Relaxed structures from a DFT study of the reaction O-H* + SiH3(NiPr2) → O-SiH3* + HNiPr2 (first ligand exchange) on hydroxylated wurtzite ZnO(0001), with 5.6 bridging OH per nm²

They can include metastable forms and reference structures, such as a clean host or a free molecule. Learned potentials proposed many of the starting structures, and made any amorphous part.

A slab (H14O54SiZn48), relaxed in r2SCAN+rVV10 with the first 54 atoms held:
117
Lattice="11.174 0 0 -5.587 9.677 0 0 0 30" pbc="T T F"
H 0.863 1.576 6
H 6.45 1.576 6
H 0.863 4.802 6
H 6.45 4.802 6
H 0.863 8.027 6
H 6.45 8.027 6
O 0.86 1.577 6.964
O 6.447 1.577 6.964
O 3.672 3.197 6.997
O 9.259 3.197 6.997
O 0.86 4.803 6.964
O 6.447 4.803 6.964
O -1.915 6.423 6.997
O 3.672 6.423 6.997
O 0.86 8.028 6.964
O 6.447 8.029 6.964
O -1.915 9.648 6.997
O 3.672 9.648 6.997
Zn 4.475 1.585 7.592
Zn 10.062 1.585 7.592
Zn 1.898 3.19 7.626
Zn 7.486 3.19 7.626
Zn -1.112 4.81 7.592
Zn 4.475 4.81 7.592
Zn -3.688 6.416 7.626
Zn 1.898 6.416 7.626
Zn -1.112 8.036 7.592
Zn 4.475 8.036 7.592
Zn -3.688 9.642 7.626
Zn 1.898 9.642 7.626
O 4.606 1.587 9.586
O 10.193 1.587 9.586
O 1.752 3.179 9.559
O 7.339 3.179 9.559
O -0.981 4.812 9.586
O 4.606 4.812 9.586
O 1.752 6.405 9.559
O 7.339 6.405 9.559
O -0.981 8.038 9.586
O 4.606 8.038 9.586
O -3.836 9.63 9.559
O 1.752 9.63 9.559
Zn 3.638 3.2 10.166
Zn 9.225 3.2 10.166
Zn -1.949 6.425 10.166
Zn 3.638 6.425 10.166
Zn -1.949 9.651 10.166
Zn 3.638 9.651 10.166
Zn 0.864 1.565 10.272
Zn 6.451 1.565 10.272
Zn 0.864 4.791 10.272
Zn 6.451 4.79 10.272
Zn 0.864 8.016 10.272
Zn 6.451 8.016 10.272
O 3.587 3.191 12.126
O 9.168 3.192 12.126
O -2.009 6.419 12.125
O 3.576 6.419 12.131
O -2.006 9.645 12.126
O 3.587 9.646 12.126
O 0.888 1.57 12.228
O 6.474 1.578 12.228
O 0.891 4.8 12.233
O 6.47 4.799 12.229
O 0.89 8.025 12.234
O 6.47 8.027 12.23
Zn 4.559 1.578 12.68
Zn 10.146 1.583 12.68
Zn -1.031 4.805 12.666
Zn 4.554 4.807 12.682
Zn -1.032 8.033 12.668
Zn 4.555 8.032 12.682
Zn 1.786 3.18 12.948
Zn 1.786 9.645 12.949
Zn 7.368 3.19 12.96
Zn 1.779 6.413 12.966
Zn 7.361 6.413 12.954
Zn -3.806 9.636 12.962
O 4.539 1.57 14.606
O 10.126 1.59 14.606
O -1.053 4.813 14.592
O 4.522 4.808 14.608
O -1.053 8.027 14.594
O 4.522 8.03 14.608
O 1.807 3.172 14.952
O 7.389 3.197 14.966
O 1.776 6.413 14.997
O 7.374 6.415 14.959
O -3.786 9.632 14.967
O 1.805 9.654 14.953
Zn 3.72 3.184 15.311
Zn 9.304 3.202 15.314
Zn -1.885 6.419 15.284
Zn 3.707 6.419 15.324
Zn -1.871 9.638 15.317
Zn 3.719 9.653 15.312
Zn 0.679 4.777 15.531
Zn 0.68 8.05 15.531
Zn 0.681 1.571 15.573
Zn 6.268 1.582 15.571
Zn 6.256 4.805 15.574
Zn 6.255 8.027 15.576
O -0.292 3.23 16.684
O 5.282 3.185 16.693
O 5.276 6.42 16.698
O -0.293 9.614 16.689
O 5.281 9.656 16.694
O -0.411 6.422 16.762
H 5.157 3.184 17.645
H -0.431 3.314 17.632
H -0.434 9.579 17.639
H 5.154 9.672 17.646
H 5.155 6.427 17.651
Si -0.533 6.502 18.371
H -1.469 7.579 18.821
H -1.042 5.227 18.968
H 0.79 6.781 19.007

A slab (H14O54SiZn48), relaxed in r2SCAN+rVV10 with the first 54 atoms held:
117
Lattice="11.174 0 0 -5.587 9.677 0 0 0 30" pbc="T T F"
H 0.863 1.576 6
H 6.45 1.576 6
H 0.863 4.802 6
H 6.45 4.801 6
H 0.863 8.027 6
H 6.45 8.027 6
O 0.86 1.577 6.964
O 6.447 1.577 6.964
O 3.672 3.197 6.997
O 9.259 3.197 6.997
O 0.86 4.803 6.964
O 6.447 4.803 6.964
O -1.915 6.423 6.997
O 3.672 6.423 6.997
O 0.86 8.028 6.964
O 6.447 8.029 6.964
O -1.915 9.648 6.997
O 3.672 9.649 6.997
Zn 4.475 1.585 7.592
Zn 10.062 1.585 7.592
Zn 1.898 3.19 7.625
Zn 7.486 3.19 7.625
Zn -1.112 4.81 7.592
Zn 4.475 4.81 7.592
Zn -3.689 6.416 7.625
Zn 1.899 6.416 7.625
Zn -1.112 8.036 7.592
Zn 4.475 8.036 7.592
Zn -3.689 9.642 7.625
Zn 1.898 9.642 7.625
O 4.606 1.587 9.586
O 10.193 1.587 9.586
O 1.751 3.179 9.559
O 7.339 3.179 9.559
O -0.981 4.812 9.586
O 4.606 4.812 9.586
O 1.752 6.405 9.559
O 7.339 6.405 9.559
O -0.981 8.038 9.586
O 4.606 8.038 9.586
O -3.836 9.63 9.559
O 1.751 9.63 9.559
Zn 3.638 3.2 10.166
Zn 9.225 3.2 10.166
Zn -1.949 6.425 10.166
Zn 3.638 6.425 10.166
Zn -1.949 9.651 10.166
Zn 3.638 9.651 10.166
Zn 0.864 1.565 10.272
Zn 6.451 1.565 10.272
Zn 0.864 4.791 10.272
Zn 6.451 4.79 10.272
Zn 0.864 8.016 10.272
Zn 6.451 8.016 10.272
O 3.573 3.198 12.122
O 9.157 3.21 12.15
O 3.566 6.445 12.135
O -1.962 9.615 12.116
O 3.634 9.676 12.114
O 0.915 1.544 12.242
O 6.453 1.573 12.204
O 6.423 4.785 12.218
O -1.998 6.392 12.15
O 6.474 8.017 12.217
O 0.895 8.05 12.225
O 0.884 4.81 12.27
Zn 4.548 1.577 12.697
Zn 10.165 1.609 12.688
Zn 4.516 4.818 12.701
Zn -1.012 8.016 12.715
Zn 4.562 8.047 12.686
Zn -1.027 4.792 12.755
Zn 1.789 3.172 12.942
Zn 7.315 3.175 12.943
Zn 7.333 6.386 12.9
Zn -3.743 9.59 12.933
Zn 1.82 9.675 12.907
Zn 1.773 6.457 12.973
O 4.454 1.603 14.595
O -0.945 1.708 14.627
O 4.406 4.86 14.624
O -0.994 7.902 14.644
O 4.575 8.088 14.611
O -1.026 4.773 14.739
O 7.552 0.082 14.85
O 7.252 3.176 14.926
O 7.302 6.334 14.9
O -3.655 9.5 14.928
O 1.756 3.134 14.995
O 1.75 6.54 15.02
Zn -1.986 6.388 15.169
Zn 9.404 0.061 15.317
Zn 3.697 3.194 15.346
Zn 9.142 3.171 15.26
Zn 3.694 6.517 15.342
Zn 0.842 1.41 15.38
Zn 0.83 4.82 15.456
Zn 0.779 8.289 15.53
Zn -1.737 9.595 15.458
Zn 6.16 4.786 15.576
Zn 6.303 7.987 15.567
Zn 6.195 1.535 15.652
O -0.155 9.644 16.602
O 10.999 0.082 16.65
O 5.215 3.279 16.724
O 5.275 6.494 16.7
H -1.567 6.583 17.129
O -1.585 3.063 17.286
H -0.819 3.738 17.415
O 0.281 4.802 17.371
H 10.866 0.281 17.581
H 5.052 3.255 17.67
H 5.154 6.525 17.652
H 0.628 7.336 17.785
H 8.893 3.289 17.91
Si -0.312 6.191 17.927
H -0.797 6.092 19.331
